Relaxed structures from a DFT study of an O dangling bond (backed by one Si) near the interface of SiO2 on Si(001) under 1.5% biaxial compression

They can include metastable forms and reference structures, such as a clean host or a free molecule. Learned potentials proposed many of the starting structures, and made any amorphous part.

A periodic cell (H11O138Si266, charge -1), relaxed in HSE06:
415
Lattice="10.7253 10.7253 0 -10.7253 10.7253 0 0.5164 0.1638 30.357" pbc="T T T"
O -7.937 8.061 0.168
O 2.781 8.062 0.163
O -2.544 2.669 0.279
O -2.526 13.387 0.261
Si 1.632 6.975 0.61
Si -6.825 9.179 0.635
Si 3.9 9.171 0.628
Si -6.363 14.758 0.595
Si 4.37 14.763 0.62
Si 1.64 17.704 0.621
Si 1.271 1.288 0.714
Si 1.275 12.006 0.73
Si -3.386 7.25 0.815
Si -1.713 8.956 0.789
Si -3.572 12.237 0.794
Si 7.146 12.241 0.815
Si -1.415 14.451 0.837
Si -3.382 17.978 0.805
Si -1.71 19.687 0.781
Si -1.438 3.735 0.859
Si 2.793 5.308 1.851
Si 2.796 16.038 1.865
Si -2.529 5.433 2.038
Si -5.228 8.086 1.991
Si 0.103 8.073 2.007
Si 5.499 8.08 1.985
Si -7.93 10.767 1.981
Si 2.802 10.757 1.986
Si -2.514 16.154 2.012
Si 0.103 18.804 2.005
Si -5.133 13.441 2.067
Si 5.591 13.444 2.092
Si 0.047 2.58 2.204
Si -2.533 10.674 2.153
Si 8.194 10.672 2.157
Si 0.053 13.307 2.209
Si -6.566 6.65 3.3
Si 4.157 6.643 3.291
Si 1.482 4.023 3.352
Si -1.145 6.688 3.433
Si -9.275 9.429 3.377
Si 1.45 9.423 3.379
Si -6.558 12.089 3.362
Si 4.163 12.085 3.372
Si 1.484 14.75 3.36
Si -3.845 14.814 3.43
Si -1.144 17.411 3.424
Si -3.851 4.092 3.455
Si -3.983 9.418 3.465
Si 6.741 9.414 3.462
Si -1.226 11.975 3.571
Si 9.5 11.976 3.573
Si -7.91 8.027 4.684
Si 2.818 8.021 4.682
Si -7.906 13.419 4.745
Si -2.563 18.763 4.75
Si -2.555 2.693 4.823
Si 0.177 5.344 4.792
Si -5.252 5.386 4.784
Si -2.562 8.041 4.755
Si -5.277 10.769 4.821
Si 5.45 10.765 4.824
Si -2.557 13.421 4.815
Si 2.817 13.417 4.753
Si -5.246 16.107 4.769
Si 0.175 16.072 4.792
Si -10.566 10.678 4.872
Si 0.16 10.677 4.87
Si 1.507 6.711 6.13
Si -6.611 9.369 6.125
Si 4.114 9.365 6.125
Si -6.572 14.755 6.138
Si 4.149 14.755 6.146
Si -3.896 17.438 6.147
Si 1.506 17.439 6.131
Si -1.18 4.011 6.165
Si -3.895 6.717 6.153
Si -1.231 9.351 6.179
Si -9.234 12.078 6.16
Si -3.911 12.096 6.179
Si 1.488 12.076 6.163
Si 6.814 12.093 6.182
Si -1.182 14.737 6.162
Si -1.232 20.074 6.176
Si 0.142 2.67 7.547
Si -2.545 5.354 7.51
Si 2.827 5.373 7.526
Si 0.136 8.016 7.516
Si -5.247 8.062 7.517
Si 5.479 8.058 7.515
Si -7.924 10.714 7.523
Si -2.559 10.733 7.53
Si 2.801 10.711 7.522
Si 8.167 10.731 7.531
Si -5.243 13.431 7.537
Si 0.139 13.396 7.546
Si 5.482 13.43 7.54
Si -2.546 16.079 7.508
Si 2.823 16.101 7.528
Si 0.134 18.743 7.516
Si 1.488 4.019 8.894
Si -1.197 6.677 8.885
Si 4.16 6.714 8.914
Si -3.916 9.406 8.897
Si 1.452 9.375 8.893
Si 6.809 9.403 8.896
Si -6.585 12.073 8.875
Si -1.218 12.063 8.921
Si 4.139 12.072 8.875
Si 9.508 12.062 8.92
Si 1.485 14.745 8.894
Si -3.881 14.754 8.904
Si 6.845 14.754 8.905
Si -1.198 17.403 8.883
Si 4.159 17.441 8.914
Si 1.451 20.102 8.892
Si -2.561 8.026 10.218
Si -2.561 18.751 10.218
Si 0.141 5.338 10.263
Si 2.797 8.054 10.283
Si 0.125 10.709 10.28
Si -5.258 10.766 10.263
Si 5.467 10.765 10.261
Si -7.897 13.408 10.271
Si -2.561 13.41 10.302
Si 2.828 13.409 10.27
Si 8.165 13.41 10.302
Si -5.211 16.095 10.279
Si 0.139 16.065 10.264
Si 5.514 16.095 10.279
Si 2.797 18.781 10.282
Si 0.125 21.434 10.281
Si -3.864 6.709 11.644
Si 1.481 6.662 11.643
Si -6.598 9.44 11.634
Si -1.251 9.35 11.605
Si 4.128 9.439 11.633
Si 9.474 9.351 11.606
Si -9.235 12.057 11.628
Si 1.49 12.058 11.626
Si -6.544 14.746 11.65
Si 4.181 14.747 11.65
Si -3.864 17.435 11.643
Si 1.48 17.389 11.642
Si -1.192 4.022 11.66
Si -3.955 12.101 11.672
Si 6.77 12.101 11.67
Si -1.193 14.749 11.659
Si -5.228 8.095 12.943
Si 5.498 8.094 12.943
Si -2.639 10.669 12.946
Si 8.084 10.669 12.946
Si 0.165 2.661 12.995
Si -2.53 5.366 13.04
Si 2.869 5.356 13.032
Si 0.06 7.963 12.956
Si 0.165 13.388 12.992
Si -2.531 16.092 13.04
Si 2.869 16.085 13.03
Si 0.061 18.689 12.957
Si -7.919 10.76 13.064
Si 2.806 10.76 13.061
Si -5.256 13.455 13.123
Si 5.471 13.457 13.123
Si -1.275 12.014 14.215
Si 9.446 12.014 14.216
Si 4.229 6.778 14.347
Si 1.411 9.297 14.251
Si 4.226 17.507 14.349
Si 1.409 20.024 14.255
Si 1.542 3.975 14.377
Si -3.947 9.373 14.407
Si 6.778 9.372 14.408
Si 1.54 14.706 14.375
Si -1.22 6.688 14.464
Si -6.6 12.102 14.518
Si 4.126 12.101 14.516
Si -3.867 14.827 14.475
Si 6.862 14.825 14.478
Si -1.222 17.417 14.463
Si 0.002 10.587 15.544
Si 10.728 10.594 15.547
Si 0.205 5.312 15.724
Si 2.779 8.061 15.651
Si -2.491 13.357 15.675
Si 8.242 13.36 15.683
Si 0.204 16.043 15.724
Si 2.779 18.79 15.658
Si -5.024 5.685 15.814
Si 5.7 5.681 15.815
Si -2.6 8.056 15.812
Si 8.128 8.059 15.814
Si -5.242 10.729 15.834
Si 5.482 10.729 15.834
Si 2.991 2.901 15.927
Si 2.994 13.632 15.917
O 1.063 0.895 16.25
O 1.062 11.6 16.272
Si -0.778 3.608 16.938
Si -0.787 14.333 16.925
Si 4.169 4.544 17.027
Si 1.764 6.476 17.02
Si 4.168 15.275 17.022
Si 1.761 17.205 17.026
Si -6.811 9.501 17.072
Si 3.919 9.49 17.069
Si -1.455 9.603 17.073
Si 9.273 9.608 17.079
Si -3.594 11.865 17.092
Si 7.132 11.865 17.09
Si 0.8 1.978 17.435
O 2.318 2.566 17.436
Si 0.799 12.712 17.421
O 2.314 13.301 17.43
Si -3.924 7.029 17.465
Si 6.81 7.019 17.465
O 2.977 5.533 17.56
O -2.508 10.746 17.591
O 8.208 10.741 17.594
O 2.972 16.255 17.565
H -7.737 10.445 17.748
H 2.995 10.433 17.752
H -1.206 4.017 18.281
O 1.088 7.14 18.332
O -5.78 14.691 18.32
H -1.206 14.729 18.276
O 4.934 14.689 18.324
O 1.09 17.857 18.348
O -0.884 8.87 18.416
O -4.1 12.674 18.404
O 6.622 12.677 18.404
O -0.892 19.583 18.415
Si -5.472 8.415 18.603
Si 5.258 8.403 18.6
O 0.232 1.178 18.71
O 0.262 11.949 18.739
O -3.268 4.375 19.125
O -1.275 6.326 19.138
Si -0.231 7.568 19.134
Si -4.531 14.063 19.11
Si 6.203 14.074 19.092
O -3.266 15.085 19.137
O -1.269 17.034 19.14
Si -0.237 18.289 19.141
Si -2.842 5.932 19.346
O 5.856 9.688 19.446
Si -2.84 16.642 19.351
O -4.864 9.681 19.464
O -6.093 7.392 19.734
O 4.65 7.388 19.737
Si 0.012 1.268 20.323
Si -0.008 11.961 20.329
O 0.216 7.997 20.617
O -5.006 13.791 20.599
O 5.73 13.818 20.594
O 0.201 18.718 20.628
O -1.583 11.893 20.731
O 9.149 11.907 20.722
O 0.644 2.641 20.778
O -3.099 6.249 20.929
Si -5.215 10.259 20.949
Si 5.511 10.255 20.932
O -10.033 10.629 20.895
O 0.699 10.631 20.924
O 0.607 13.332 20.876
O -3.083 16.963 20.933
O -6.213 11.509 20.968
O 4.516 11.524 20.957
O 3.151 2.999 21.269
Si -6.275 7.528 21.346
O 3.168 13.719 21.28
Si 4.439 7.528 21.35
Si -6.162 13.057 21.475
Si 4.612 13.055 21.464
Si 0.068 9.286 21.574
O -3.836 10.726 21.619
O 6.884 10.742 21.596
Si 0.058 20.033 21.562
O 2.938 7.109 21.715
O 4.767 9.07 21.74
O 2.937 17.86 21.728
O 1.438 4.88 21.765
O -5.919 9.047 21.764
O -1.524 9.511 21.788
O 9.192 9.525 21.788
Si 8.45 10.96 21.838
Si 1.683 14.027 21.841
O 1.438 15.636 21.762
Si -2.277 10.938 21.854
Si 1.647 3.223 21.966
O -5.309 6.537 22.163
O 5.455 6.603 22.181
Si -3.802 6.014 22.377
Si -3.789 16.748 22.385
Si 2.257 5.938 22.624
Si 2.238 16.729 22.638
O -3.812 4.461 22.84
O -3.822 15.199 22.848
O 0.794 9.06 22.98
O -5.565 13.163 22.983
O 5.13 13.195 22.991
O 0.783 19.794 22.971
O -2.066 11.563 23.321
O 8.624 11.582 23.308
O 1.429 13.413 23.31
O 1.444 2.649 23.371
O 3.464 5.186 23.386
O 3.382 15.894 23.416
O -3.131 6.862 23.581
O -3.064 17.583 23.572
O 1.388 6.653 23.789
Si -4.605 14.15 23.818
Si 6.135 14.158 23.824
O 1.313 17.385 23.775
H 1.873 13.787 24.074
Si 0.673 8.019 24.205
Si 0.662 18.794 24.217
O -0.864 7.699 24.495
O -0.862 18.506 24.585
O -3.56 13.246 24.654
O 7.137 13.237 24.674
Si -2.731 11.875 24.75
Si 8 11.876 24.751
Si 3.88 5.039 24.917
Si -2.271 7.105 24.93
O -5.434 14.982 24.922
O 5.288 15.015 24.905
Si 3.859 15.745 24.939
Si -2.266 17.848 24.949
O -3.678 10.635 25.216
O 7.054 10.634 25.22
O 1.301 8.7 25.508
O 1.391 19.427 25.486
O 4.095 6.507 25.564
O 2.72 14.806 25.616
O 2.74 4.254 25.712
O -2.107 5.71 25.748
O 3.973 17.177 25.653
O -1.521 12.083 25.801
O 9.203 12.079 25.798
O -2.066 16.445 25.752
O -2.931 8.197 25.931
O 7.742 8.174 25.949
O -5.429 8.724 26.056
O 5.269 8.801 26.115
Si -3.963 9.401 26.222
Si 6.758 9.42 26.243
H 2.833 10.527 26.322
H -7.873 10.578 26.338
O 0.748 2.62 26.503
O 0.747 13.331 26.489
Si 4.428 7.554 26.73
Si -6.308 7.549 26.751
Si 2.076 9.349 26.755
Si -8.623 9.392 26.753
Si -0.74 2.18 26.93
Si 2.029 3.493 26.907
Si -0.752 12.899 26.946
Si 2.025 14.199 26.934
Si -1.88 5.124 27.237
Si -1.877 15.862 27.246
O -1.57 3.537 27.257
O 3.08 8.207 27.342
O -1.548 14.274 27.266
O -7.613 8.264 27.372
O -7.622 13.236 27.622
O -3.849 9.98 27.741
O 3.089 13.242 27.673
O -5.474 14.809 27.729
O 5.225 14.814 27.737
O 6.91 10.006 27.756
O -0.652 5.937 27.937
O -5.466 6.756 27.892
O 5.256 6.762 27.885
O 1.011 9.806 27.884
O 1.65 15.411 27.924
O 0.997 20.534 27.859
O 1.643 4.628 27.999
O -0.655 16.673 27.964
O -3.224 5.368 28.098
O -5.355 12.125 28.055
O 5.363 12.126 28.063
O -3.222 16.105 28.093
O -0.612 11.899 28.216
O 10.102 11.902 28.209
Si -6.194 13.477 28.308
Si 4.535 13.476 28.341
Si -4.795 16.117 28.409
Si 5.934 16.112 28.421
Si -4.615 10.908 28.818
Si 6.113 10.91 28.828
Si 0.574 5.434 28.873
Si 0.085 10.612 28.919
Si 10.807 10.621 28.902
Si 0.586 16.166 28.87
O 1.344 6.636 29.631
O -0.993 9.589 29.571
O 9.738 9.593 29.565
O -5.683 10.004 29.636
O 5.04 9.996 29.627
O 1.365 17.35 29.637
H -3.14 7.162 29.743
H -3.142 17.898 29.732
O -3.58 11.575 29.852
O 7.123 11.586 29.878
O -6.348 13.763 29.902
O 4.386 13.762 29.929
O 0.004 15.113 29.938
O -0.047 4.432 29.967
O -5.017 16.001 30.022
O 5.711 15.997 30.032
H 2.328 2.433 30.131
H 2.332 13.145 30.14
O -9.781 11.096 30.183
O 0.934 11.096 30.203
